Relaxed structures from a DFT study of a C vacancy near the interface of SiO2 on the polar faces of 4H-SiC

They can include metastable forms and reference structures, such as a clean host or a free molecule. Learned potentials proposed many of the starting structures, and made any amorphous part.

A periodic cell (C90H8O63Si120, charge -4), relaxed in r2SCAN:
281
Lattice="11.0972 0 0 -0.4268 11.089 0 -0.8096 0.6209 25.9901" pbc="T T T"
C 4.062 4.637 0.502
C 4.934 1.632 0.642
C 3.171 7.626 0.629
C 7.959 1.041 0.736
C 0.975 5.3 0.731
C 6.16 6.861 0.697
C 8.278 9.026 0.696
C 10.849 0.111 0.757
C 1.888 2.381 0.756
C 10.017 3.053 0.778
C 7.036 3.89 0.769
C 9.184 6.066 0.815
C 0.184 8.287 0.796
C 5.303 9.816 0.776
C 2.319 10.561 0.754
Si 2.756 5.854 1.191
Si 3.628 2.895 1.256
Si 5.742 5.127 1.312
Si 7.029 10.318 1.293
Si 1.462 0.659 1.397
Si 6.596 2.177 1.364
Si 0.61 3.576 1.397
Si 8.736 4.317 1.403
Si -0.224 6.585 1.446
Si 7.855 7.321 1.367
Si 4.881 8.09 1.354
Si 1.894 8.822 1.363
Si 9.987 9.498 1.392
Si 4.036 11.041 1.386
Si 9.63 1.364 1.505
C 2.752 5.844 3.122
C 6.591 2.152 3.227
C 3.624 2.898 3.154
C 5.73 5.112 3.193
C 7.878 7.317 3.234
C 4.882 8.074 3.213
C 1.906 8.809 3.227
C 7.034 10.306 3.184
C 4.035 11.037 3.239
C 1.467 0.663 3.252
C 9.602 1.387 3.324
C 0.619 3.607 3.258
C 8.737 4.353 3.26
C -0.22 6.571 3.285
C 10 9.521 3.257
Si 2.345 4.12 3.839
Si 4.451 6.346 3.843
Si 6.167 0.426 3.904
Si 3.187 1.174 3.901
Si 0.215 1.889 3.938
Si 8.292 2.626 3.908
Si 5.309 3.38 3.859
Si 10.446 4.842 3.905
Si 7.438 5.592 3.869
Si 1.502 7.079 3.87
Si 9.584 7.806 3.903
Si 6.589 8.574 3.855
Si 3.611 9.315 3.913
Si 0.625 10.028 3.9
Si 8.721 10.75 3.916
C 6.195 0.418 5.741
C 3.168 1.189 5.746
C 5.312 3.373 5.743
C 2.341 4.133 5.73
C 7.442 5.595 5.747
C 4.459 6.334 5.727
C 1.489 7.075 5.747
C 6.591 8.565 5.738
C 0.194 1.898 5.793
C 8.298 2.637 5.77
C 10.441 4.852 5.771
C 9.586 7.808 5.772
C 3.609 9.285 5.755
C 0.63 10.031 5.778
C 8.734 10.751 5.778
Si 1.509 0.676 6.427
Si 9.577 1.395 6.399
Si 6.577 2.108 6.398
Si 3.606 2.868 6.404
Si 0.643 3.626 6.388
Si 8.725 4.357 6.387
Si 5.724 5.097 6.374
Si 2.763 5.847 6.392
Si -0.212 6.582 6.384
Si 7.859 7.334 6.375
Si 4.87 8.08 6.394
Si 1.936 8.811 6.416
Si 10.023 9.539 6.413
Si 7.001 10.294 6.416
Si 4.037 11.026 6.751
C 5.733 5.102 8.249
C 7.865 7.332 8.244
C 1.46 0.684 8.297
C 9.571 1.392 8.264
C 6.591 2.129 8.259
C 3.603 2.904 8.281
C 0.639 3.636 8.261
C 8.729 4.364 8.258
C 2.761 5.848 8.283
C -0.218 6.585 8.254
C 4.895 8.041 8.267
C 1.903 8.787 8.284
C 10.021 9.532 8.288
C 7.037 10.275 8.289
Si 4.811 1.397 8.787
Si 10.036 3.105 8.842
Si 6.975 3.828 8.834
Si 9.162 6.116 8.825
Si 5.143 9.947 8.799
Si 2.567 10.602 8.797
Si 7.85 0.911 8.896
Si 1.925 2.389 8.903
Si 4.033 4.587 8.903
Si 1.058 5.352 8.898
Si 6.151 6.841 8.88
Si 3.196 7.59 8.897
Si 0.226 8.318 8.894
Si 8.286 9.061 8.895
Si -0.643 11.271 8.898
C 10.05 3.098 10.714
C 6.986 3.85 10.695
C 9.163 6.12 10.683
C 7.873 0.922 10.825
C 1.911 2.409 10.83
C 4.039 4.614 10.825
C 1.053 5.346 10.821
C 6.169 6.828 10.791
C 3.195 7.573 10.822
C 0.196 8.298 10.796
C 8.3 9.046 10.803
C 5.312 9.784 10.837
C 2.326 10.527 10.812
C -0.668 11.275 10.803
C 4.88 1.658 10.902
Si 8.727 4.353 11.099
Si 1.49 0.66 11.386
Si 9.58 1.42 11.429
Si 6.578 2.158 11.425
Si 0.613 3.617 11.437
Si 5.769 5.092 11.379
Si 2.772 5.852 11.436
Si -0.253 6.569 11.384
Si 7.879 7.306 11.378
Si 4.91 8.084 11.433
Si 1.905 8.826 11.394
Si 10.016 9.546 11.385
Si 6.998 10.273 11.414
Si 4.023 11.005 11.441
Si 3.623 2.888 11.47
C 8.739 4.341 12.832
C 1.477 0.683 13.278
C 5.814 5.081 13.284
C -0.283 6.537 13.304
C 7.901 7.275 13.296
C 1.881 8.794 13.303
C 10.018 9.562 13.275
C 7.025 10.284 13.339
C 9.586 1.456 13.435
C 6.627 2.176 13.4
C 0.565 3.63 13.418
C 2.782 5.858 13.365
C 4.916 8.053 13.423
C 4.02 10.981 13.425
C 3.577 2.925 13.48
Si 10.198 4.797 13.849
Si 7.636 5.442 13.799
Si 9.599 7.818 13.843
Si 8.354 2.875 13.88
Si 5.345 3.404 13.949
Si 4.549 6.303 13.915
Si 1.425 7.075 13.89
Si 0.625 10.047 13.876
Si 8.728 10.785 13.922
Si 6.167 0.427 13.952
Si 3.168 1.149 13.958
Si 0.224 1.876 13.982
Si 2.253 4.19 14.03
Si 6.656 8.534 13.955
Si 3.56 9.226 14.02
C 8.728 4.415 15.156
H 1.265 7.13 15.344
O 9.542 7.949 15.491
O 0.673 10.208 15.545
O 6.07 0.426 15.593
O 2.956 1.041 15.612
O 5.504 3.611 15.608
O 4.763 6.158 15.571
O 6.987 8.57 15.613
O 8.741 10.532 15.576
O 0.411 1.659 15.674
O 2.001 4.48 15.675
O 3.329 8.952 15.669
Si 8.489 9.017 16.113
Si 1.528 0.549 16.204
H 8.713 4.463 16.242
Si 5.178 4.905 16.508
H 10.384 1.71 17.047
Si 6.21 0.758 17.133
Si 2.407 5.132 17.091
O 2.446 6.749 17.14
Si 3.079 8.247 17.101
O 7.424 1.804 17.341
O 3.887 4.569 17.441
O 4.872 1.466 17.748
O 6.271 5.275 17.654
O 8.752 8.97 17.697
O 4.537 8.183 17.804
O 1.22 11.505 17.824
O 10.011 1.546 17.932
O 6.066 10.432 17.9
O 2.096 9.097 18.087
O 1.504 4.587 18.334
Si 8.605 2.158 18.376
O 8.724 3.778 18.542
Si 5.571 9.078 18.637
O 8.944 6.491 18.711
Si 8.388 8.005 18.926
Si 1.482 10.333 18.927
Si 4.549 2.22 19.143
O 6.777 8.081 19.056
Si 5.869 5.043 19.237
O 2.985 2.6 19.303
O 5.477 3.49 19.435
Si 8.689 5.087 19.491
Si 1.879 3.714 19.653
H 4.826 5.943 19.721
O 0.071 10.025 19.657
O 8.176 1.45 19.774
O 4.848 9.55 19.995
O 7.21 5.241 20.133
O 0.517 3.016 20.195
O 2.505 10.681 20.166
O 4.972 1.166 20.287
O 9.047 8.601 20.267
O 9.784 4.883 20.659
Si 4.057 10.771 20.674
Si -1.002 9.696 20.818
O 2.431 4.657 20.883
Si 8.668 1.169 21.28
Si -0.524 3.617 21.299
O 9.258 10.992 21.312
O 9.52 2.482 21.722
O 1.044 6.699 21.752
O -0.234 9.019 22.071
O 7.342 0.939 22.197
Si 1.655 5.255 22.187
O 4.518 10.681 22.224
O 0.411 4.223 22.495
Si 0.194 7.635 22.772
Si 5.62 11.536 23.078
O 9.963 6.794 23.203
O 2.537 5.517 23.508
O 5.216 1.591 23.818
O 1.153 7.916 24.04
O 8.85 4.452 24.084
O 4.091 3.703 24.211
O 9.764 2.03 24.308
O 5.074 5.997 24.295
O 3.934 8.185 24.264
O 6.666 8.258 24.268
O 2.372 10.112 24.322
O 8.705 10.383 24.319
O 6.167 10.658 24.294
O 0 11.246 24.324
O 2.629 1.573 24.35
Si 9.588 5.874 24.485
Si 3.679 5.179 24.631
Si 4.071 2.21 24.768
Si 5.318 7.516 24.836
Si 2.445 8.565 24.789
Si 7.317 9.675 24.851
Si 1.499 11.32 24.919
Si 9.634 11.627 24.901
Si 8.803 3.121 25.057
O 7.446 2.145 25.313
O -0.089 5.683 25.278
O 8.53 6.751 25.345
H 0.996 3.013 25.652
H 6.263 4.502 25.666
H -0.649 8.863 25.691
H 4.458 10.449 25.676

A periodic cell (C90H8O63Si120, charge -3, net moment 1 μB), relaxed in r2SCAN:
281
Lattice="11.0972 0 0 -0.4268 11.089 0 -0.8096 0.6209 25.9901" pbc="T T T"
C 4.051 4.633 0.495
C 4.921 1.628 0.635
C 3.158 7.62 0.621
C 7.945 1.035 0.736
C 1.874 2.377 0.747
C 0.961 5.295 0.725
C 6.149 6.854 0.691
C 8.263 9.022 0.697
C 2.304 10.555 0.745
C 10.834 0.105 0.753
C 10.002 3.047 0.777
C 7.022 3.882 0.771
C 9.169 6.059 0.812
C 0.167 8.282 0.79
C 5.29 9.809 0.77
Si 3.614 2.893 1.238
Si 2.743 5.848 1.179
Si 5.729 5.122 1.303
Si 4.869 8.08 1.338
Si 1.878 8.814 1.346
Si 7.015 10.313 1.287
Si 1.446 0.655 1.382
Si 6.581 2.168 1.36
Si 0.595 3.571 1.389
Si 8.723 4.309 1.4
Si -0.238 6.579 1.438
Si 7.842 7.315 1.361
Si 9.971 9.494 1.386
Si 4.021 11.036 1.367
Si 9.617 1.358 1.502
C 3.609 2.898 3.143
C 2.739 5.838 3.115
C 1.45 0.661 3.242
C 6.574 2.142 3.231
C 5.717 5.105 3.19
C 7.864 7.311 3.231
C 4.87 8.062 3.201
C 1.888 8.8 3.215
C 7.015 10.301 3.188
C 4.017 11.03 3.226
C 9.584 1.381 3.326
C 0.604 3.603 3.254
C 8.721 4.344 3.262
C -0.236 6.565 3.281
C 9.984 9.517 3.255
Si 2.329 4.118 3.828
Si 4.438 6.336 3.832
Si 6.576 8.565 3.847
Si 6.144 0.417 3.892
Si 3.168 1.177 3.862
Si 0.196 1.886 3.929
Si 8.275 2.618 3.908
Si 5.295 3.377 3.851
Si 10.431 4.837 3.9
Si 7.426 5.587 3.865
Si 1.486 7.07 3.857
Si 9.571 7.801 3.897
Si 3.595 9.298 3.872
Si 0.61 10.024 3.89
Si 8.704 10.745 3.914
C 3.154 1.192 5.717
C 5.299 3.371 5.74
C 2.328 4.126 5.725
C 7.432 5.59 5.746
C 4.447 6.328 5.721
C 1.479 7.067 5.736
C 6.579 8.557 5.735
C 3.596 9.268 5.72
C 6.136 0.401 5.76
C 0.178 1.894 5.788
C 8.271 2.622 5.779
C 10.426 4.846 5.769
C 9.576 7.806 5.768
C 0.618 10.03 5.771
C 8.704 10.746 5.784
Si 1.489 0.676 6.423
Si 9.562 1.388 6.401
Si 6.55 2.104 6.405
Si 3.596 2.879 6.396
Si 0.628 3.623 6.385
Si 8.711 4.35 6.387
Si 5.718 5.096 6.371
Si 2.751 5.842 6.386
Si -0.221 6.578 6.38
Si 7.855 7.327 6.372
Si 4.867 8.064 6.383
Si 1.918 8.8 6.408
Si 10.01 9.536 6.409
Si 6.976 10.279 6.421
Si 3.943 10.997 6.543
C 5.734 5.095 8.248
C -0.209 6.596 8.25
C 7.869 7.331 8.243
C 1.508 0.691 8.282
C 9.568 1.383 8.268
C 6.542 2.096 8.277
C 3.597 2.931 8.279
C 0.632 3.639 8.258
C 8.721 4.354 8.258
C 2.758 5.849 8.278
C 4.904 8.01 8.261
C 1.944 8.811 8.266
C 10.019 9.541 8.284
C 6.982 10.268 8.301
Si 10.034 3.101 8.845
Si 6.969 3.82 8.841
Si 9.171 6.118 8.825
Si 2.783 10.656 8.758
Si 7.843 0.9 8.912
Si 4.761 1.528 8.937
Si 1.918 2.397 8.902
Si 4.031 4.61 8.907
Si 1.056 5.355 8.898
Si 6.168 6.822 8.884
Si 3.194 7.585 8.893
Si 0.252 8.339 8.885
Si 8.284 9.059 8.901
Si 5.147 9.816 8.918
Si -0.609 11.271 8.894
C 10.061 3.099 10.714
C 6.999 3.85 10.699
C 9.178 6.124 10.681
C 7.885 0.921 10.836
C 1.925 2.419 10.827
C 4.049 4.62 10.828
C 1.064 5.349 10.818
C 6.183 6.826 10.793
C 3.213 7.574 10.818
C 0.22 8.309 10.787
C 8.317 9.049 10.804
C 2.379 10.542 10.797
C -0.642 11.279 10.798
C 4.898 1.677 10.93
C 5.34 9.773 10.878
Si 8.743 4.358 11.101
Si 1.523 0.663 11.376
Si 9.602 1.421 11.434
Si 0.624 3.622 11.44
Si 5.782 5.093 11.388
Si 2.781 5.858 11.441
Si -0.235 6.579 11.382
Si 7.895 7.307 11.383
Si 1.934 8.841 11.383
Si 10.039 9.55 11.383
Si 7.029 10.272 11.442
Si 6.609 2.167 11.454
Si 3.623 2.906 11.496
Si 4.922 8.069 11.46
Si 4.044 11.006 11.482
C 8.754 4.345 12.833
C 1.498 0.687 13.269
C 5.829 5.083 13.289
C -0.266 6.544 13.3
C 7.917 7.278 13.297
C 1.901 8.803 13.292
C 10.036 9.565 13.271
C 9.604 1.458 13.435
C 6.645 2.18 13.413
C 0.58 3.633 13.415
C 2.796 5.864 13.365
C 4.932 8.052 13.433
C 7.045 10.285 13.353
C 4.042 10.987 13.439
C 3.592 2.932 13.486
Si 10.215 4.803 13.848
Si 7.653 5.445 13.804
Si 9.617 7.823 13.845
Si 8.376 2.881 13.887
Si 4.562 6.302 13.927
Si 1.441 7.086 13.887
Si 0.644 10.052 13.873
Si 8.751 10.785 13.931
Si 6.189 0.43 13.971
Si 3.182 1.153 13.967
Si 0.244 1.878 13.981
Si 5.362 3.41 13.965
Si 2.263 4.199 14.037
Si 6.675 8.533 13.968
Si 3.573 9.226 14.03
C 8.747 4.419 15.157
H 1.28 7.147 15.339
O 9.561 7.952 15.49
O 0.69 10.213 15.538
O 6.084 0.427 15.604
O 2.969 1.045 15.615
O 5.519 3.616 15.617
O 4.777 6.157 15.576
O 7.006 8.569 15.619
O 8.763 10.53 15.58
O 0.428 1.662 15.667
O 2.006 4.485 15.674
O 3.336 8.95 15.67
Si 8.508 9.016 16.123
Si 1.54 0.551 16.209
H 8.733 4.465 16.244
Si 5.186 4.906 16.523
Si 6.223 0.759 17.148
H 10.393 1.717 17.061
Si 2.41 5.133 17.097
O 2.45 6.749 17.135
Si 3.083 8.247 17.108
O 7.438 1.805 17.34
O 3.888 4.567 17.441
O 6.276 5.278 17.666
O 8.768 8.966 17.704
O 4.884 1.466 17.758
O 4.542 8.186 17.804
O 1.225 11.505 17.825
O 10.02 1.544 17.942
O 6.08 10.429 17.904
O 2.095 9.098 18.084
O 1.504 4.583 18.333
Si 8.614 2.159 18.383
O 8.73 3.78 18.541
Si 5.579 9.076 18.642
O 8.951 6.489 18.712
Si 8.394 8.001 18.932
Si 1.482 10.331 18.931
O 6.784 8.077 19.054
Si 4.554 2.22 19.152
O 2.989 2.599 19.302
Si 5.876 5.044 19.253
O 5.481 3.49 19.442
Si 8.697 5.086 19.495
Si 1.88 3.71 19.654
H 4.832 5.943 19.734
O 0.071 10.026 19.659
O 8.174 1.453 19.777
O 4.854 9.55 19.997
O 7.22 5.239 20.143
O 0.52 3.009 20.197
O 2.507 10.677 20.167
O 4.972 1.165 20.297
O 9.05 8.596 20.273
O 9.792 4.88 20.661
Si 4.058 10.767 20.676
Si -1.002 9.696 20.82
O 2.43 4.658 20.882
Si 8.667 1.169 21.282
Si -0.52 3.611 21.301
O 9.255 10.99 21.314
O 9.521 2.48 21.727
O 1.034 6.696 21.749
O -0.235 9.022 22.076
O 7.342 0.936 22.202
Si 1.649 5.254 22.182
O 4.515 10.673 22.227
O 0.412 4.218 22.499
Si 0.182 7.632 22.767
Si 5.616 11.533 23.075
O 9.95 6.792 23.2
O 2.531 5.524 23.504
O 5.211 1.589 23.815
O 1.138 7.906 24.043
O 8.833 4.449 24.085
O 4.077 3.699 24.206
O 2.619 1.567 24.345
O 9.748 2.025 24.308
O 5.071 5.989 24.294
O 3.924 8.177 24.261
O 6.657 8.255 24.266
O 2.361 10.105 24.316
O 8.695 10.374 24.32
O 6.156 10.659 24.3
O -0.014 11.243 24.319
Si 9.574 5.87 24.478
Si 3.671 5.177 24.619
Si 4.062 2.205 24.756
Si 5.31 7.509 24.826
Si 2.432 8.556 24.778
Si 7.305 9.671 24.846
Si 1.486 11.313 24.905
Si 9.62 11.622 24.893
Si 8.786 3.116 25.053
O 7.431 2.139 25.317
O -0.105 5.674 25.276
O 8.517 6.745 25.344
H 0.98 3.011 25.643
H 6.249 4.49 25.668
H -0.671 8.857 25.686
H 4.451 10.442 25.668

A periodic cell (C90H8O63Si120, charge -3, net moment 1 μB), relaxed in r2SCAN:
281
Lattice="11.0972 0 0 -0.4268 11.089 0 -0.8096 0.6209 25.9901" pbc="T T T"
C 4.061 4.638 0.498
C 4.932 1.634 0.638
C 3.169 7.626 0.625
C 7.958 1.042 0.734
C 0.972 5.301 0.728
C 6.157 6.862 0.695
C 8.275 9.027 0.696
C 2.316 10.56 0.748
C 10.847 0.11 0.754
C 1.885 2.381 0.751
C 10.014 3.053 0.777
C 7.033 3.891 0.769
C 9.181 6.066 0.812
C 0.18 8.288 0.794
C 5.302 9.816 0.772
Si 3.626 2.897 1.243
Si 2.754 5.854 1.183
Si 5.739 5.129 1.305
Si 4.878 8.089 1.345
Si 7.028 10.319 1.285
Si 1.458 0.66 1.384
Si 6.594 2.177 1.357
Si 0.608 3.577 1.391
Si 8.735 4.318 1.398
Si -0.227 6.585 1.441
Si 7.852 7.322 1.361
Si 1.891 8.821 1.353
Si 9.982 9.499 1.386
Si 4.034 11.041 1.371
Si 9.629 1.364 1.5
C 3.623 2.901 3.147
C 2.751 5.843 3.119
C 1.464 0.663 3.245
C 6.591 2.152 3.226
C 5.728 5.114 3.191
C 7.874 7.319 3.232
C 4.878 8.075 3.21
C 1.902 8.807 3.224
C 7.03 10.31 3.184
C 4.032 11.037 3.23
C 9.601 1.386 3.323
C 0.619 3.607 3.256
C 8.735 4.355 3.258
C -0.223 6.571 3.283
C 9.996 9.521 3.255
Si 2.344 4.122 3.832
Si 4.449 6.347 3.838
Si 6.162 0.429 3.888
Si 3.183 1.178 3.869
Si 0.213 1.889 3.93
Si 8.294 2.628 3.901
Si 5.309 3.384 3.852
Si 10.446 4.842 3.9
Si 7.437 5.594 3.865
Si 1.498 7.075 3.861
Si 9.58 7.805 3.898
Si 6.586 8.575 3.851
Si 3.606 9.314 3.892
Si 0.62 10.027 3.891
Si 8.718 10.75 3.912
C 6.169 0.422 5.743
C 3.165 1.192 5.724
C 5.314 3.379 5.74
C 2.345 4.128 5.729
C 7.442 5.597 5.746
C 4.455 6.344 5.726
C 1.489 7.069 5.742
C 6.585 8.57 5.737
C 3.602 9.3 5.748
C 0.199 1.893 5.792
C 8.301 2.635 5.766
C 10.444 4.848 5.769
C 9.583 7.807 5.771
C 0.623 10.028 5.773
C 8.72 10.753 5.779
Si 1.504 0.669 6.42
Si 9.58 1.393 6.396
Si 6.585 2.122 6.391
Si 3.612 2.873 6.399
Si 0.646 3.622 6.387
Si 8.727 4.359 6.384
Si 5.725 5.107 6.371
Si 2.764 5.843 6.389
Si -0.215 6.578 6.381
Si 7.856 7.336 6.373
Si 4.868 8.088 6.395
Si 1.922 8.8 6.406
Si 10.013 9.537 6.41
Si 6.989 10.294 6.42
Si 3.995 11.059 6.6
C 5.732 5.115 8.248
C 7.859 7.339 8.243
C 1.51 0.656 8.293
C 9.591 1.387 8.263
C 6.62 2.151 8.254
C 3.632 2.866 8.283
C 0.654 3.621 8.261
C 8.738 4.367 8.255
C 2.766 5.83 8.282
C -0.219 6.576 8.251
C 4.879 8.077 8.268
C 1.885 8.758 8.276
C 10.007 9.534 8.287
C 6.988 10.291 8.292
Si 4.913 1.432 8.838
Si 10.047 3.103 8.845
Si 6.99 3.852 8.835
Si 9.16 6.119 8.826
Si 2.571 10.495 8.823
Si 7.867 0.914 8.901
Si 1.944 2.373 8.909
Si 4.043 4.575 8.907
Si 1.06 5.342 8.902
Si 6.144 6.861 8.882
Si 3.193 7.573 8.9
Si 0.206 8.305 8.895
Si 8.263 9.07 8.897
Si 5.083 9.985 8.908
Si -0.624 11.261 8.9
C 10.055 3.098 10.714
C 6.99 3.853 10.694
C 9.163 6.122 10.682
C 7.879 0.924 10.827
C 1.917 2.406 10.831
C 4.042 4.61 10.826
C 1.055 5.343 10.821
C 6.166 6.833 10.791
C 3.195 7.57 10.822
C 0.195 8.296 10.795
C 8.296 9.05 10.802
C 2.332 10.523 10.815
C -0.661 11.274 10.802
C 4.888 1.657 10.901
C 5.312 9.784 10.87
Si 8.733 4.355 11.102
Si 1.493 0.66 11.394
Si 9.587 1.421 11.435
Si 6.591 2.162 11.436
Si 0.617 3.615 11.442
Si 5.772 5.094 11.383
Si 2.772 5.848 11.441
Si -0.252 6.567 11.389
Si 7.878 7.308 11.381
Si 1.905 8.819 11.403
Si 10.016 9.546 11.388
Si 7.005 10.278 11.431
Si 3.623 2.89 11.481
Si 4.906 8.078 11.451
Si 4.024 11.005 11.474
C 8.743 4.341 12.832
C 1.48 0.682 13.279
C 5.817 5.082 13.284
C -0.281 6.536 13.305
C 7.903 7.276 13.295
C 1.882 8.794 13.304
C 10.02 9.562 13.274
C 7.028 10.285 13.345
C 9.589 1.456 13.435
C 6.63 2.178 13.401
C 0.569 3.628 13.417
C 2.785 5.858 13.365
C 4.917 8.053 13.429
C 4.02 10.984 13.435
C 3.582 2.925 13.48
Si 7.639 5.442 13.801
Si 9.601 7.818 13.847
Si 8.358 2.877 13.883
Si 10.202 4.796 13.851
Si 4.552 6.301 13.922
Si 1.427 7.074 13.894
Si 0.625 10.047 13.882
Si 8.732 10.784 13.929
Si 6.171 0.429 13.963
Si 3.168 1.151 13.969
Si 0.228 1.875 13.987
Si 5.349 3.408 13.957
Si 2.255 4.192 14.035
Si 6.66 8.533 13.963
Si 3.559 9.224 14.031
C 8.73 4.413 15.156
H 1.268 7.131 15.346
O 9.545 7.949 15.491
O 0.675 10.21 15.546
O 6.07 0.43 15.598
O 2.954 1.045 15.617
O 5.51 3.614 15.61
O 4.769 6.156 15.572
O 6.991 8.57 15.615
O 8.746 10.53 15.578
O 0.414 1.66 15.672
O 2.001 4.481 15.673
O 3.325 8.95 15.671
Si 8.492 9.016 16.122
Si 1.527 0.55 16.214
H 8.713 4.459 16.243
Si 5.181 4.905 16.517
Si 6.213 0.758 17.143
H 10.384 1.718 17.058
Si 2.406 5.131 17.096
O 2.446 6.747 17.137
Si 3.078 8.246 17.109
O 7.429 1.804 17.339
O 3.885 4.566 17.438
O 6.272 5.276 17.659
O 8.756 8.968 17.703
O 4.875 1.465 17.753
O 4.539 8.183 17.802
O 1.219 11.505 17.829
O 10.012 1.544 17.94
O 6.071 10.428 17.898
O 2.095 9.099 18.088
O 1.502 4.582 18.333
Si 8.606 2.159 18.381
O 8.725 3.78 18.54
Si 5.573 9.076 18.64
O 8.946 6.491 18.712
Si 8.389 8.003 18.932
Si 1.48 10.331 18.934
Si 4.551 2.22 19.149
O 6.778 8.079 19.057
Si 5.872 5.043 19.246
O 2.987 2.599 19.303
O 5.479 3.489 19.437
Si 8.692 5.087 19.493
Si 1.878 3.711 19.655
H 4.827 5.942 19.726
O 0.068 10.024 19.657
O 8.171 1.452 19.776
O 4.847 9.55 19.995
O 7.215 5.24 20.138
O 0.518 3.012 20.198
O 2.503 10.679 20.171
O 4.971 1.165 20.294
O 9.046 8.599 20.273
O 9.789 4.883 20.659
Si 4.056 10.769 20.676
Si 10.093 9.697 20.82
O 2.43 4.658 20.882
Si 8.667 1.171 21.281
Si -0.523 3.615 21.3
O 9.256 10.993 21.314
O 9.519 2.484 21.726
O 1.043 6.702 21.751
O -0.234 9.025 22.075
O 7.343 0.939 22.201
Si 1.653 5.256 22.183
O 4.517 10.677 22.227
O 0.41 4.224 22.498
Si 0.191 7.638 22.768
Si 5.619 11.534 23.075
O 9.961 6.796 23.201
O 2.535 5.521 23.506
O 5.216 1.588 23.82
O 1.147 7.916 24.043
O 8.843 4.455 24.087
O 4.091 3.704 24.209
O 9.762 2.031 24.309
O 5.076 5.995 24.297
O 3.932 8.183 24.263
O 6.667 8.257 24.268
O 2.373 10.112 24.32
O 8.704 10.381 24.32
O 6.164 10.659 24.297
O -0.003 11.245 24.321
O 2.626 1.575 24.35
Si 9.586 5.876 24.48
Si 3.678 5.181 24.621
Si 4.07 2.211 24.759
Si 5.318 7.515 24.829
Si 2.442 8.563 24.781
Si 7.315 9.675 24.845
Si 1.496 11.319 24.909
Si 9.631 11.627 24.894
Si 8.8 3.122 25.052
O 7.445 2.144 25.315
O -0.093 5.679 25.278
O 8.531 6.755 25.345
H 0.992 3.016 25.647
H 6.259 4.502 25.666
H -0.653 8.863 25.69
H 4.46 10.446 25.671
